Relaxed crystal structures

VMnSb (P4/nmm), relaxed in r2SCAN:
{"group": "P4/nmm", "origin": 2, "cell": {"a": 3.952, "c": 6.782}, "sites": [["V", "2a", 0.75, 0.25, 0], ["Mn", "2c", 0.25, 0.25, 0.3055], ["Sb", "2c", 0.25, 0.25, 0.7163]]}

LuMnGa (P4/nmm), relaxed in r2SCAN:
{"group": "P4/nmm", "origin": 2, "cell": {"a": 4.054, "c": 7.1}, "sites": [["Mn", "2a", 0.75, 0.25, 0], ["Lu", "2c", 0.25, 0.25, 0.665], ["Ga", "2c", 0.25, 0.25, 0.237]]}

LuMnAl (P4/nmm), relaxed in r2SCAN:
{"group": "P4/nmm", "origin": 2, "cell": {"a": 4.119, "c": 7.172}, "sites": [["Mn", "2a", 0.75, 0.25, 0], ["Lu", "2c", 0.25, 0.25, 0.6672], ["Al", "2c", 0.25, 0.25, 0.2297]]}

LiMnAs (P4/nmm), relaxed in r2SCAN:
{"group": "P4/nmm", "origin": 2, "cell": {"a": 3.79, "c": 6.677}, "sites": [["Li", "2a", 0.75, 0.25, 0], ["Mn", "2c", 0.25, 0.25, 0.6366], ["As", "2c", 0.25, 0.25, 0.264]]}

MnCuSb (P4/nmm), relaxed in PBE:
{"group": "P4/nmm", "origin": 2, "cell": {"a": 3.921, "c": 6.332}, "sites": [["Mn", "2a", 0.75, 0.25, 0], ["Cu", "2c", 0.25, 0.25, 0.7225], ["Sb", "2c", 0.25, 0.25, 0.2953]]}

MnInAs (P4/nmm), relaxed in PBE:
{"group": "P4/nmm", "origin": 2, "cell": {"a": 3.979, "c": 8.596}, "sites": [["Mn", "2a", 0.75, 0.25, 0], ["In", "2c", 0.25, 0.25, 0.6533], ["As", "2c", 0.25, 0.25, 0.1748]]}

MnTlAs (P4/nmm), relaxed in PBE:
{"group": "P4/nmm", "origin": 2, "cell": {"a": 4.075, "c": 8.822}, "sites": [["Mn", "2a", 0.75, 0.25, 0], ["Tl", "2c", 0.25, 0.25, 0.6651], ["As", "2c", 0.25, 0.25, 0.1638]]}

MnPbAs (P4/nmm), relaxed in PBE:
{"group": "P4/nmm", "origin": 2, "cell": {"a": 4.121, "c": 7.791}, "sites": [["Mn", "2a", 0.75, 0.25, 0], ["Pb", "2c", 0.25, 0.25, 0.628], ["As", "2c", 0.25, 0.25, 0.1804]]}
